Relaxed point defects in NaYS4 (P4/nbm)

Each is one defect in a periodic cell, named by the atoms that it adds and removes. Nearby atoms may have rearranged, and its site needn't be the most stable one. Unless it was free, the lattice is the bulk crystal's, which may come from another functional.

Na in place of one S atom (Na9S31Y8, charge -1), loosely relaxed in r2SCAN+rVV10:
48
Lattice="5.845 5.845 -7.1494 5.845 -5.845 -7.1494 -5.845 5.845 -7.1494" pbc="T T T"
S 6.559 5.118 -19.485
Y 4.395 4.242 -17.961
S 3.673 8.002 -16.291
S 3.693 2.153 -16.198
S 6.591 3.59 -16.241
S 2.241 5.092 -16.247
S 5.122 6.496 -16.236
Na 1.819 7.939 -14.356
Na 1.391 1.361 -14.328
Na 4.465 4.447 -14.332
Na 7.157 1.422 -14.192
Na 0.62 5.279 -13.992
S -0.299 7.637 -12.5
S 9.467 0.692 -12.405
S 3.385 0.982 -12.364
S -0.696 2.182 -12.405
S 4.839 2.469 -12.364
S 3.638 6.559 -12.408
S 6.308 -0.419 -12.317
S 8.018 3.618 -12.289
S 1.569 4.267 -11.785
Y 4.436 -1.342 -10.797
Y 7.192 1.438 -10.788
Y 1.392 1.586 -10.644
Y -1.27 4.275 -10.642
Y 4.234 4.445 -10.647
Y 1.575 7.143 -10.635
S 3.695 -3.646 -9.135
S 6.587 -2.23 -9.09
S 2.178 -0.708 -9.109
S 6.541 3.689 -9.103
S -3.575 5.077 -9.081
S 5.114 0.733 -9.038
S 3.634 2.212 -8.975
S -0.672 6.516 -9.027
S 0.721 3.635 -8.712
S 2.225 5.106 -8.716
Na 3.813 -1.793 -7.205
Na 1.541 1.428 -7.068
Na 4.399 4.289 -7.064
Na -1.401 4.563 -7.034
S 4.086 0.297 -5.348
S -0.695 2.219 -5.26
S 0.723 -0.719 -5.198
S 2.616 3.182 -5.202
S -3.608 3.683 -5.12
Y 1.593 1.425 -3.643
S -0.681 0.714 -1.937

Na in place of one S atom (Na9S31Y8, charge -3), loosely relaxed in r2SCAN+rVV10:
48
Lattice="5.845 5.845 -7.1494 5.845 -5.845 -7.1494 -5.845 5.845 -7.1494" pbc="T T T"
Y 4.385 4.444 -17.941
S 3.672 2.162 -16.24
S 6.514 3.746 -16.176
S 2.268 5.069 -16.172
S 9.434 2.233 -16.142
Na 1.412 1.44 -14.307
Na 4.393 4.447 -14.302
Na 1.553 7.845 -14.299
Na 7.453 1.284 -14.169
Na 0.922 4.932 -13.669
S 2.607 3.226 -12.571
S 0.654 -0.612 -12.399
S -0.43 3.099 -12.385
S 6.461 5.164 -12.405
S 2.77 6.269 -12.391
S -0.642 7.977 -12.386
S 6.685 -0.814 -12.277
S 3.871 0.485 -12.337
S 9.484 0.604 -12.282
S 5.347 1.978 -12.331
S 7.97 3.654 -12.329
Y 1.458 1.615 -10.901
Y 4.232 4.35 -10.898
Y 4.493 -1.568 -10.741
Y 7.427 1.347 -10.748
Y -1.576 4.416 -10.612
Y 1.451 7.411 -10.608
S 2.145 -0.607 -9.126
S -0.724 0.802 -9.053
S 3.682 2.15 -9.069
S 6.454 3.691 -9.122
S 5.043 6.577 -9.057
S 6.617 -2.26 -9.017
S 5.182 0.666 -8.98
S -2.23 2.25 -9.004
S 0.732 3.632 -9.023
S 2.223 5.102 -9.026
S -3.756 5.177 -9.034
S -0.687 6.532 -9.043
Na 3.854 -1.521 -7.155
Na 1.369 1.534 -7.127
Na 4.318 4.474 -7.123
Na -1.28 4.258 -7.021
S 3.696 0.665 -5.241
S 2.3 3.53 -5.16
S -3.666 3.743 -5.176
S -0.626 2.245 -5.127
Y 1.38 1.462 -3.648

Na in place of one S atom (Na9S31Y8, charge -2, atomic moments summing to 0.7 μB), loosely relaxed in r2SCAN+rVV10:
48
Lattice="5.845 5.845 -7.1494 5.845 -5.845 -7.1494 -5.845 5.845 -7.1494" pbc="T T T"
S 6.523 5.101 -19.455
Y 4.324 4.244 -17.864
S 2.119 5.218 -16.271
S 6.575 3.558 -16.235
S 5.116 6.507 -16.221
S 3.469 2.369 -16.071
Na 1.856 7.891 -14.366
Na 1.405 1.373 -14.312
Na 7.092 1.38 -14.25
Na 4.448 4.441 -14.316
Na 0.61 5.256 -13.982
S -0.251 7.581 -12.577
S 9.457 0.697 -12.405
S 3.386 0.983 -12.359
S -0.691 2.174 -12.403
S 4.842 2.469 -12.359
S 3.658 6.556 -12.401
S 6.311 -0.43 -12.341
S 8.022 3.641 -12.288
S 1.612 4.233 -11.794
Y 4.397 -1.318 -10.827
Y 7.169 1.469 -10.82
Y 1.398 1.576 -10.629
Y -1.218 4.304 -10.631
Y 4.249 4.443 -10.625
Y 1.556 7.095 -10.629
S -2.173 2.172 -9.156
S -0.555 6.415 -9.172
S 3.681 -3.653 -9.149
S 6.472 -2.114 -9.116
S 2.158 -0.722 -9.1
S 5.107 0.749 -9.088
S 6.566 3.699 -9.09
S -3.554 5.106 -9.076
S 3.626 2.207 -8.994
S 0.805 3.56 -8.699
S 2.298 5.038 -8.697
Na 3.822 -1.842 -7.218
Na -1.357 4.612 -7.1
Na 1.612 1.383 -7.029
Na 4.446 4.215 -7.022
S 4.131 0.247 -5.426
S -0.693 2.237 -5.258
S 0.738 -0.684 -5.161
S 2.653 3.155 -5.186
S -3.635 3.674 -5.129
Y 1.593 1.504 -3.547
S -0.672 0.729 -1.92

Y in place of one Na atom (Na7S32Y9, charge +2), loosely relaxed in r2SCAN+rVV10:
48
Lattice="5.845 5.845 -7.1494 5.845 -5.845 -7.1494 -5.845 5.845 -7.1494" pbc="T T T"
Y 4.345 4.401 -17.879
S 3.626 8.053 -16.251
S 3.592 2.126 -16.163
S 6.533 3.628 -16.246
S 2.222 5.115 -16.175
S 5.11 6.573 -16.233
Y 1.451 1.451 -14.3
Na 7.296 1.452 -14.302
Na 4.435 4.443 -14.302
Na 1.451 7.299 -14.302
S 0.772 -0.695 -12.447
S 6.533 -0.726 -12.359
S 9.481 0.678 -12.429
S 3.59 0.776 -12.445
S -0.689 2.128 -12.443
S 5.111 2.224 -12.431
S 2.129 3.599 -12.443
S 8.056 3.629 -12.359
S 0.678 5.118 -12.431
S 6.572 5.108 -12.372
S 3.625 6.538 -12.353
S -0.725 8.053 -12.353
Y 4.351 -1.495 -10.728
Y 7.295 1.451 -10.73
Y 4.4 4.344 -10.725
Y -1.446 4.4 -10.729
Y 1.451 7.296 -10.725
Y 1.451 1.453 -10.638
S 2.172 -0.738 -9.086
S 5.12 0.694 -9.101
S 3.636 2.173 -9.087
S 0.729 3.64 -9.087
S 2.212 5.119 -9.098
S 3.636 -3.619 -9.027
S 6.618 -2.25 -9.005
S 6.524 3.633 -9.025
S -3.716 5.152 -9.011
S -0.732 6.522 -9.024
Na 4.306 -1.398 -7.152
Na 1.45 1.452 -7.153
Na -1.405 4.303 -7.155
Na 4.306 4.302 -7.153
S -3.622 3.632 -5.277
S 3.635 0.73 -5.218
S -0.736 2.173 -5.222
S 2.172 3.641 -5.22
Y 1.449 1.453 -3.67
S -0.69 0.776 -1.86

Y in place of one Na atom (Na7S32Y9, charge +1, atomic moments summing to 0.6 μB), loosely relaxed in r2SCAN+rVV10:
48
Lattice="5.845 5.845 -7.1494 5.845 -5.845 -7.1494 -5.845 5.845 -7.1494" pbc="T T T"
Y 4.338 4.399 -17.875
S 9.445 2.227 -16.2
S 6.525 3.633 -16.243
S 2.212 5.132 -16.191
S 3.627 8.059 -16.247
S 3.567 2.129 -16.14
Y 1.453 1.45 -14.309
Na 7.298 1.452 -14.303
Na 4.428 4.433 -14.301
Na 1.45 7.298 -14.302
S 0.772 -0.684 -12.456
S 3.575 0.772 -12.46
S -0.672 2.129 -12.464
S 2.13 3.585 -12.456
S 6.527 -0.729 -12.36
S 9.454 0.679 -12.408
S 5.136 2.224 -12.412
S 0.683 5.136 -12.412
S 3.628 6.531 -12.359
S -0.728 8.062 -12.359
S 2.218 9.459 -12.414
Y 4.335 -1.499 -10.727
Y 1.45 1.45 -10.667
Y 7.296 1.451 -10.736
Y 4.409 4.35 -10.725
Y -1.435 4.401 -10.727
Y 1.45 7.298 -10.716
S 2.159 -0.724 -9.087
S -0.728 0.732 -9.088
S 5.118 0.687 -9.096
S 3.629 2.171 -9.088
S 0.741 3.626 -9.088
S 2.22 5.115 -9.095
S 6.61 -2.256 -9.003
S 6.533 3.615 -9.043
S -3.709 5.16 -9.005
S -0.7 6.521 -9.048
Na 4.312 -1.409 -7.154
Na 1.45 1.452 -7.152
Na -1.412 4.313 -7.157
Na 4.319 4.317 -7.151
S 2.218 -2.214 -5.209
S 0.736 -0.724 -5.218
S 3.629 0.735 -5.216
S -0.729 2.169 -5.219
S 2.164 3.628 -5.218
Y 1.449 1.452 -3.636
S -0.665 0.775 -1.837

Y in place of one S atom (Na8S31Y9, charge +1), relaxed in r2SCAN+rVV10:
48
Lattice="5.845 5.845 -7.1494 5.845 -5.845 -7.1494 -5.845 5.845 -7.1494" pbc="T T T"
S 6.429 5.204 -19.536
Y 4.353 4.485 -17.871
S 3.673 2.148 -16.316
S 6.552 3.693 -16.229
S 2.238 5.125 -16.02
Na 1.53 1.399 -14.273
Na 1.881 7.974 -14.295
Na 4.536 4.248 -14.247
Na 7.352 1.175 -14.139
Y 0.567 5.059 -13.686
S -0.492 2.992 -12.595
S -0.309 7.597 -12.596
S 3.701 0.671 -12.365
S 2.467 3.799 -12.395
S 6.557 -0.942 -12.293
S 5.244 2.086 -12.342
S 3.543 6.534 -12.329
S 9.348 0.577 -12.229
S 7.921 3.608 -12.201
Y 1.43 1.675 -10.898
Y 4.352 -1.443 -10.67
Y 7.331 1.332 -10.701
Y 4.409 4.351 -10.698
Y -1.563 4.344 -10.6
Y 1.541 7.386 -10.546
S 2.093 -0.579 -9.182
S -0.648 0.795 -9.094
S -2.183 2.196 -9.053
S 0.747 3.664 -9.055
S -0.673 6.534 -9.102
S 3.662 -3.634 -9.008
S 5.132 0.656 -8.97
S 3.65 2.146 -9.001
S 6.528 3.643 -9.019
S -3.697 5.141 -8.999
S 2.235 5.134 -9.036
S 6.603 -2.213 -8.925
Na 3.397 -1.734 -7.186
Na 1.389 1.515 -7.176
Na -1.361 4.436 -7.083
Na 4.296 4.477 -7.083
S 3.899 0.443 -5.424
S 0.689 -0.668 -5.193
S -0.845 2.235 -5.172
S 2.205 3.431 -5.155
S -3.715 3.781 -5.122
Y 1.392 1.408 -3.532
S -0.705 0.746 -1.842

Y in place of one S atom (Na8S31Y9, charge +3), relaxed in r2SCAN+rVV10:
48
Lattice="5.845 5.845 -7.1494 5.845 -5.845 -7.1494 -5.845 5.845 -7.1494" pbc="T T T"
S 6.506 5.165 -19.474
Y 4.43 4.44 -17.846
S 3.67 2.171 -16.363
S 6.563 3.631 -16.212
S 5.138 6.541 -16.188
S 3.668 8.01 -16.248
S 2.212 5.124 -16.115
Na 1.524 1.34 -14.26
Na 4.503 4.317 -14.267
Na 1.925 8.251 -14.336
Na 7.183 1.341 -14.223
Y 0.56 5.35 -13.91
S -0.317 7.668 -12.645
S 9.474 0.813 -12.39
S -0.682 2.292 -12.41
S 3.529 6.522 -12.417
S 6.639 -0.799 -12.312
S 3.609 0.757 -12.343
S 5.076 2.244 -12.348
S 7.953 3.673 -12.208
S 1.769 4.064 -12.078
Y 4.375 -1.426 -10.697
Y 1.444 1.545 -10.684
Y 7.275 1.475 -10.705
Y 4.284 4.392 -10.7
Y -1.426 4.306 -10.609
Y 1.539 7.271 -10.586
S 3.684 -3.664 -9.1
S 2.152 -0.678 -9.09
S 5.119 0.73 -9.053
S 6.511 3.706 -9.113
S -3.629 5.117 -9.073
S -0.703 6.536 -9.113
S 3.644 2.205 -8.965
S 5.135 6.541 -9.04
S 6.555 -2.202 -8.945
S 0.716 3.642 -8.892
S 2.21 5.113 -8.891
Na 3.515 -1.927 -7.179
Na 1.43 1.465 -7.111
Na 4.383 4.42 -7.112
Na -1.337 4.511 -7.074
S 4.04 0.332 -5.507
S -0.829 2.207 -5.253
S 0.687 -0.651 -5.189
S 2.273 3.554 -5.144
S -3.671 3.743 -5.034
Y 1.387 1.416 -3.541

Y in place of one S atom (Na8S31Y9, charge -1), loosely relaxed in r2SCAN+rVV10:
48
Lattice="5.845 5.845 -7.1494 5.845 -5.845 -7.1494 -5.845 5.845 -7.1494" pbc="T T T"
S 6.398 5.111 -19.548
Y 4.306 4.45 -17.879
S 6.507 3.707 -16.258
S 3.595 2.208 -16.195
S 2.265 5.141 -16.137
Na 1.511 1.294 -14.292
Na 1.99 7.933 -14.266
Na 4.569 4.083 -14.23
Na 7.421 1.298 -14.129
Y 0.925 4.872 -13.737
S -0.537 3.073 -12.668
S 0.135 6.902 -12.53
S 6.533 -0.813 -12.293
S 3.658 0.629 -12.338
S 5.196 2.04 -12.294
S 2.578 3.634 -12.31
S 7.867 3.574 -12.279
S 6.325 4.985 -12.324
S 3.634 6.529 -12.275
S 9.407 0.565 -12.234
Y 1.325 1.665 -10.906
Y -1.574 4.734 -10.872
Y 4.352 -1.414 -10.676
Y 7.351 1.375 -10.728
Y 4.418 4.315 -10.595
Y 1.617 7.405 -10.531
S 2.041 -0.565 -9.216
S -2.143 2.359 -9.188
S 0.673 3.777 -9.16
S 6.608 -2.187 -9.05
S -0.717 0.834 -9.126
S 5.094 0.655 -8.974
S 3.591 2.131 -9.002
S 6.537 3.604 -8.968
S -3.705 5.12 -9.014
S 2.24 5.154 -9.003
S -0.707 6.638 -8.998
S 3.685 -3.537 -8.888
Na 1.285 1.555 -7.164
Na -1.35 4.491 -7.156
Na 3.487 -1.282 -7.114
Na 4.198 4.418 -7.052
S 3.144 0.747 -5.269
S -0.812 2.263 -5.19
S 2.137 3.487 -5.157
S -3.648 3.789 -5.123
Y 1.327 1.386 -3.606
S -0.734 0.776 -1.749

Y in place of one S atom (Na8S31Y9, charge +2, atomic moments summing to 0.6 μB), loosely relaxed in r2SCAN+rVV10:
48
Lattice="5.845 5.845 -7.1494 5.845 -5.845 -7.1494 -5.845 5.845 -7.1494" pbc="T T T"
S 6.51 5.161 -19.474
Y 4.419 4.425 -17.844
S 3.674 2.173 -16.323
S 6.565 3.624 -16.216
S 2.219 5.119 -16.124
Na 1.5 1.371 -14.274
Na 4.455 4.327 -14.256
Na 1.939 8.151 -14.325
Na 7.2 1.345 -14.218
Y 0.49 5.399 -13.894
S -0.389 7.688 -12.597
S 3.605 0.746 -12.351
S -0.679 2.303 -12.427
S 3.572 6.546 -12.41
S 6.644 -0.768 -12.309
S 9.465 0.776 -12.343
S 5.083 2.222 -12.344
S 7.933 3.633 -12.227
S 1.836 4.063 -12.121
Y 4.387 -1.439 -10.693
Y 7.281 1.456 -10.687
Y 1.447 1.562 -10.711
Y 4.283 4.393 -10.712
Y -1.458 4.306 -10.646
Y 1.545 7.273 -10.614
S 3.687 -3.667 -9.097
S 2.162 -0.69 -9.093
S 5.094 0.731 -9.06
S -2.157 2.166 -9.102
S 6.512 3.685 -9.088
S -3.63 5.101 -9.058
S -0.702 6.525 -9.12
S 6.569 -2.204 -8.968
S -0.684 0.695 -9.049
S 3.626 2.216 -8.98
S 0.711 3.66 -8.923
S 2.211 5.125 -8.901
Na 3.582 -1.908 -7.156
Na 1.427 1.477 -7.121
Na 4.384 4.436 -7.115
Na -1.321 4.495 -7.072
S 3.876 0.431 -5.402
S 0.677 -0.678 -5.193
S -0.755 2.224 -5.207
S 2.281 3.548 -5.169
S -3.668 3.731 -5.054
Y 1.446 1.41 -3.569
S -0.695 0.699 -1.908

Y in place of one S atom (Na8S31Y9, charge -2, atomic moments summing to 0.7 μB), loosely relaxed in r2SCAN+rVV10:
48
Lattice="5.845 5.845 -7.1494 5.845 -5.845 -7.1494 -5.845 5.845 -7.1494" pbc="T T T"
S 6.348 5.096 -19.52
Y 4.238 4.549 -17.76
S 3.543 2.242 -16.17
S 6.477 3.711 -16.25
S 9.447 2.229 -16.035
S 2.521 5.488 -15.91
Na 1.421 1.252 -14.324
Na 2.094 7.836 -14.279
Na 4.552 4.141 -14.215
Na 7.377 1.276 -14.113
Y 0.924 4.739 -13.892
S -0.527 2.981 -12.674
S 0.17 6.722 -12.524
S 6.528 -0.808 -12.257
S 3.672 0.602 -12.331
S 5.213 2.019 -12.278
S 2.602 3.636 -12.342
S 7.877 3.563 -12.257
S 6.339 4.98 -12.317
S 9.365 0.575 -12.226
S 3.635 6.526 -12.249
Y -1.504 4.769 -10.954
Y 1.371 1.682 -10.948
Y 4.341 -1.47 -10.656
Y 7.364 1.376 -10.665
Y 4.424 4.297 -10.604
Y 1.572 7.406 -10.555
S 2.027 -0.573 -9.209
S -0.59 0.993 -9.175
S -2.035 2.506 -9.243
S 0.685 3.836 -9.227
S 6.438 -2.352 -9.113
S 5.075 0.62 -8.995
S 3.588 2.123 -9.019
S -3.695 5.114 -9.032
S 2.266 5.178 -9.035
S -0.744 6.668 -9.015
S 6.552 3.592 -8.944
S 5.029 6.543 -8.909
Na 1.319 1.617 -7.168
Na -1.335 4.51 -7.172
Na 3.472 -1.31 -7.108
Na 4.178 4.409 -7.019
S 3.134 0.794 -5.27
S -0.808 2.256 -5.196
S 2.141 3.504 -5.125
S -3.696 3.763 -5.131
Y 1.306 1.393 -3.582

S in place of one Na atom (Na7S33Y8, charge +1), loosely relaxed in r2SCAN+rVV10:
48
Lattice="5.845 5.845 -7.1494 5.845 -5.845 -7.1494 -5.845 5.845 -7.1494" pbc="T T T"
S 6.546 5.062 -19.577
Y 4.445 4.322 -17.892
S 3.697 2.151 -16.25
S 6.564 3.615 -16.214
S 2.293 5.103 -16.185
S 5.121 6.564 -16.202
S 3.622 8.042 -16.187
S 9.348 2.324 -16.117
S 0.507 2.484 -14.719
Na 7.273 1.373 -14.276
Na 4.433 4.274 -14.31
Na 1.442 7.305 -14.282
S 3.615 0.666 -12.459
S 6.573 -0.797 -12.354
S 5.127 2.11 -12.412
S 2.192 3.608 -12.414
S 8.038 3.607 -12.356
S 0.715 5.087 -12.373
S 6.539 5.068 -12.356
S -0.703 7.979 -12.404
S 2.176 9.419 -12.386
S 9.441 0.635 -12.337
S -0.794 2.109 -12.287
S 3.695 6.515 -12.253
Y 4.279 -1.435 -10.777
Y 1.451 1.405 -10.813
Y 4.369 4.205 -10.812
Y 7.298 1.441 -10.716
Y -1.455 4.338 -10.686
Y 1.449 7.244 -10.723
S 6.726 -2.18 -9.404
S 2.128 -0.679 -9.081
S 5.155 0.624 -9.074
S 3.652 2.082 -9.084
S 0.816 3.595 -9.07
S 6.482 3.666 -9.075
S 2.296 5.097 -9.081
S -0.693 6.498 -9.061
S -3.686 5.1 -9.038
Na 1.393 1.455 -7.169
Na -1.506 4.365 -7.152
Na 4.196 -1.372 -7.114
Na 4.378 4.24 -7.133
S 3.671 0.649 -5.252
S 2.235 3.581 -5.26
S -0.69 2.172 -5.109
Y 1.603 1.339 -3.619
S -0.627 1.18 -1.492

S in place of one Na atom (Na7S33Y8, charge -1), relaxed in r2SCAN+rVV10:
48
Lattice="5.845 5.845 -7.1494 5.845 -5.845 -7.1494 -5.845 5.845 -7.1494" pbc="T T T"
S 6.619 4.898 -19.349
Y 4.306 4.381 -17.796
S 9.447 2.21 -16.273
S 6.6 3.668 -16.272
S 3.629 2.207 -16.179
S 2.159 5.152 -16.206
S 3.626 8.044 -16.199
Na 7.339 1.5 -14.306
Na 4.389 4.374 -14.306
Na 1.454 7.302 -14.316
S 0.943 0.437 -13.595
S 2.251 3.709 -12.466
S 6.563 -0.733 -12.389
S 3.807 0.709 -12.385
S 5.204 2.253 -12.376
S 0.708 5.126 -12.414
S 3.681 6.552 -12.421
S -0.749 8.115 -12.381
S 9.489 0.737 -12.335
S -0.92 2.385 -12.303
Y 1.442 1.493 -11.022
Y 1.47 7.284 -10.754
Y 4.447 -1.438 -10.698
Y 7.323 1.502 -10.747
Y -1.488 4.429 -10.692
Y 4.378 4.399 -10.748
S -3.626 5.146 -9.16
S 5.086 6.589 -9.185
S 2.195 -0.645 -9.127
S -0.698 0.754 -9.116
S 5.157 0.778 -9.077
S 3.617 2.201 -9.134
S 0.742 3.613 -9.129
S 6.586 3.671 -9.091
S 2.189 5.131 -9.099
S -0.683 6.622 -9.063
S 6.564 -2.216 -9.043
Na 4.395 -1.45 -7.16
Na 1.472 1.475 -7.226
Na -1.45 4.473 -7.172
Na 4.417 4.527 -7.182
S 2.218 -2.112 -5.252
S 0.689 -0.686 -5.263
S -0.705 2.222 -5.263
S 3.665 0.733 -5.242
S -3.488 3.535 -5.214
S 2.245 3.674 -5.245
Y 1.46 1.48 -3.556

S in place of one Na atom (Na7S33Y8, charge -3), loosely relaxed in r2SCAN+rVV10:
48
Lattice="5.845 5.845 -7.1494 5.845 -5.845 -7.1494 -5.845 5.845 -7.1494" pbc="T T T"
Y 4.427 4.373 -17.854
S 3.636 2.211 -16.227
S 9.479 2.185 -16.213
S 6.597 3.656 -16.201
S 2.19 5.134 -16.22
S 3.621 8.025 -16.214
Na 7.267 1.46 -14.317
Na 4.309 4.321 -14.305
Na 1.436 7.402 -14.267
S 1.288 1.026 -13.632
S 0.811 -0.702 -12.775
S 6.595 -0.781 -12.373
S 9.509 0.75 -12.366
S 7.903 3.531 -12.361
S 2.199 3.83 -12.413
S 6.381 4.959 -12.38
S 0.645 5.258 -12.392
S 3.717 6.528 -12.404
S 3.862 0.568 -12.255
S 5.095 2.227 -12.305
S -0.927 2.411 -12.29
S -0.405 8.467 -12.299
Y 1.438 1.496 -11.019
Y 1.489 7.452 -10.853
Y -1.611 4.494 -10.763
Y 4.488 -1.504 -10.666
Y 7.274 1.443 -10.736
Y 4.313 4.379 -10.691
S 0.716 3.634 -9.152
S 2.186 -0.661 -9.148
S -0.673 0.763 -9.128
S 3.572 2.152 -9.096
S 6.543 3.591 -9.07
S -3.678 5.079 -9.079
S 2.149 5.171 -9.091
S 5.097 6.531 -9.123
S -0.68 6.629 -9.092
S 6.607 -2.249 -9.039
S 5.134 0.744 -9.02
Na 1.507 1.388 -7.172
Na 4.349 4.315 -7.168
Na -1.37 4.439 -7.189
Na 4.298 -1.381 -7.103
S -3.305 3.657 -5.311
S 3.367 0.503 -5.226
S -0.63 2.161 -5.244
S 2.29 3.619 -5.238
Y 1.502 1.369 -3.599

S in place of one Na atom (Na7S33Y8, charge -2, atomic moments summing to 0.7 μB), relaxed in r2SCAN+rVV10:
48
Lattice="5.845 5.845 -7.1494 5.845 -5.845 -7.1494 -5.845 5.845 -7.1494" pbc="T T T"
S 6.592 5.014 -19.737
Y 4.389 4.373 -17.847
S 6.599 3.669 -16.252
S 3.639 2.213 -16.202
S 9.461 2.196 -16.246
S 2.187 5.131 -16.224
S 3.622 8.037 -16.201
Na 7.307 1.481 -14.316
Na 4.34 4.342 -14.309
Na 1.45 7.357 -14.292
S 1.155 0.826 -13.587
S 6.588 -0.761 -12.378
S 9.506 0.748 -12.356
S 7.974 3.632 -12.368
S 2.232 3.753 -12.434
S 6.45 5.06 -12.39
S 0.688 5.179 -12.402
S 3.69 6.549 -12.411
S 3.857 0.642 -12.304
S 5.173 2.241 -12.337
S -0.935 2.415 -12.284
S -0.562 8.249 -12.332
Y 1.432 1.492 -11.005
Y 1.471 7.371 -10.812
Y 4.469 -1.466 -10.679
Y 7.305 1.469 -10.738
Y 4.344 4.387 -10.72
Y -1.552 4.471 -10.713
S 2.188 -0.646 -9.157
S -0.691 0.756 -9.12
S 3.601 2.174 -9.111
S 0.723 3.626 -9.136
S 6.564 3.631 -9.076
S -3.654 5.115 -9.106
S 2.165 5.151 -9.099
S -0.673 6.632 -9.073
S 5.086 6.552 -9.147
S 6.589 -2.237 -9.041
S 5.152 0.757 -9.042
Na 1.493 1.427 -7.191
Na 4.348 4.338 -7.186
Na -1.407 4.456 -7.171
Na 4.341 -1.402 -7.123
S -3.413 3.635 -5.288
S 3.484 0.598 -5.219
S -0.678 2.201 -5.25
S 2.275 3.64 -5.241
Y 1.482 1.425 -3.568

S in place of one Na atom (Na7S33Y8, charge -4, atomic moments summing to 0.7 μB), loosely relaxed in r2SCAN+rVV10:
48
Lattice="5.845 5.845 -7.1494 5.845 -5.845 -7.1494 -5.845 5.845 -7.1494" pbc="T T T"
Y 4.461 4.423 -17.91
S 3.66 2.234 -16.265
S 9.492 2.165 -16.177
S 6.587 3.655 -16.195
S 2.203 5.143 -16.227
S 3.616 8.024 -16.204
Na 7.241 1.455 -14.308
Na 4.311 4.305 -14.315
Na 1.484 7.474 -14.231
S 1.277 1.244 -13.736
S 0.649 -0.465 -12.903
S 6.595 -0.787 -12.385
S 2.207 3.883 -12.397
S 6.39 4.93 -12.359
S 0.635 5.291 -12.39
S 3.8 6.481 -12.399
S 9.395 0.788 -12.328
S 5.039 2.192 -12.312
S -0.978 2.393 -12.251
S 7.89 3.496 -12.33
S -0.386 8.535 -12.336
S 3.807 0.506 -12.249
Y 1.431 1.483 -11.081
Y 1.523 7.484 -10.868
Y 4.502 -1.571 -10.697
Y 7.226 1.435 -10.713
Y 4.312 4.367 -10.686
Y -1.614 4.484 -10.748
S 0.721 3.629 -9.156
S 2.183 -0.671 -9.146
S -0.663 0.777 -9.126
S 3.561 2.137 -9.094
S 6.534 3.586 -9.055
S -3.675 5.062 -9.052
S 2.147 5.174 -9.087
S 5.103 6.506 -9.117
S -0.679 6.629 -9.104
S 6.632 -2.249 -9.046
S 5.117 0.721 -9.006
Na 1.528 1.347 -7.171
Na 4.336 4.325 -7.172
Na -1.419 4.393 -7.153
Na 4.307 -1.411 -7.1
S 3.382 0.479 -5.222
S -0.509 2.072 -5.245
S -3.182 3.543 -5.199
S 2.299 3.617 -5.239
Y 1.526 1.344 -3.585

S in place of one Y atom (Na8S33Y7, charge +1), loosely relaxed in r2SCAN+rVV10:
48
Lattice="5.845 5.845 -7.1494 5.845 -5.845 -7.1494 -5.845 5.845 -7.1494" pbc="T T T"
S 6.541 4.999 -19.6
Y 4.361 4.291 -17.908
S 3.618 2.212 -16.232
S 6.551 3.667 -16.24
S 2.246 5.162 -16.234
Na 7.325 1.491 -14.307
Na 1.424 7.248 -14.313
Na 1.553 1.464 -14.231
Na 4.303 4.225 -14.245
S 6.611 -0.704 -12.395
S 3.664 0.724 -12.404
S 9.57 0.721 -12.353
S 5.135 2.197 -12.385
S 0.722 5.135 -12.41
S 3.623 6.564 -12.428
S -0.683 8.015 -12.424
S 2.202 9.474 -12.381
S 2.126 3.609 -12.342
S -0.553 2.079 -12.205
Y 4.402 -1.386 -10.754
S 0.913 1.168 -10.715
Y 7.298 1.47 -10.742
Y 4.34 4.329 -10.709
Y -1.403 4.471 -10.698
Y 1.487 7.293 -10.716
S 2.059 -0.601 -9.197
S -0.623 0.794 -9.176
S 3.632 -3.582 -9.06
S 6.611 -2.18 -9.069
S 5.149 0.717 -9.056
S 3.64 2.144 -9.093
S -2.104 2.203 -9.132
S 6.588 3.625 -9.058
S -3.628 5.115 -9.06
S 2.216 5.154 -9.055
S 0.677 3.769 -8.973
S -0.706 6.618 -9.049
Na 4.416 -1.344 -7.184
Na 1.535 1.557 -7.234
Na 4.313 4.292 -7.208
Na -1.409 4.496 -7.132
S 0.76 -0.737 -5.255
S 3.65 0.726 -5.252
S -0.731 2.204 -5.256
S 2.261 -2.216 -5.236
S 2.204 3.618 -5.249
Y 1.433 1.449 -3.582
S -0.733 0.763 -1.91

S in place of one Y atom (Na8S33Y7, charge -1), loosely relaxed in r2SCAN+rVV10:
48
Lattice="5.845 5.845 -7.1494 5.845 -5.845 -7.1494 -5.845 5.845 -7.1494" pbc="T T T"
Y 4.426 4.469 -17.856
S 3.643 2.253 -16.259
S 6.526 3.576 -16.213
S 2.226 5.11 -16.232
S 4.978 6.654 -15.902
Na 7.289 1.472 -14.313
Na 4.3 4.334 -14.256
Na 1.423 7.25 -14.3
Na 1.647 1.572 -14.218
S 0.89 -0.783 -12.78
S 3.763 0.705 -12.457
S 6.606 -0.731 -12.38
S 9.4 0.691 -12.414
S 5.192 2.219 -12.402
S 2.174 3.661 -12.401
S 0.68 5.122 -12.423
S 3.677 6.536 -12.379
S -0.707 8.093 -12.371
S -0.627 1.921 -12.193
S 0.648 0.568 -10.864
Y 4.41 -1.389 -10.783
Y 7.284 1.492 -10.688
Y 4.325 4.331 -10.733
Y -1.396 4.403 -10.673
Y 1.459 7.287 -10.749
S 2.051 -0.715 -9.239
S 3.646 -3.572 -9.111
S 6.555 -2.189 -9.086
S 5.14 0.725 -9.06
S 3.653 2.191 -9.078
S 6.532 3.711 -9.071
S -3.634 5.157 -9.095
S 2.196 5.171 -9.067
S -0.745 6.587 -9.083
S 5.094 6.593 -9.076
S -2.287 2.286 -8.963
S 0.678 3.737 -9.006
Na 1.501 1.557 -7.319
Na 4.403 -1.351 -7.188
Na 4.271 4.273 -7.202
Na -1.37 4.466 -7.157
S -3.551 3.595 -5.34
S 2.284 -2.211 -5.219
S 0.785 -0.73 -5.245
S 3.67 0.749 -5.216
S -0.694 2.198 -5.225
S 2.238 3.628 -5.199
Y 1.457 1.46 -3.581
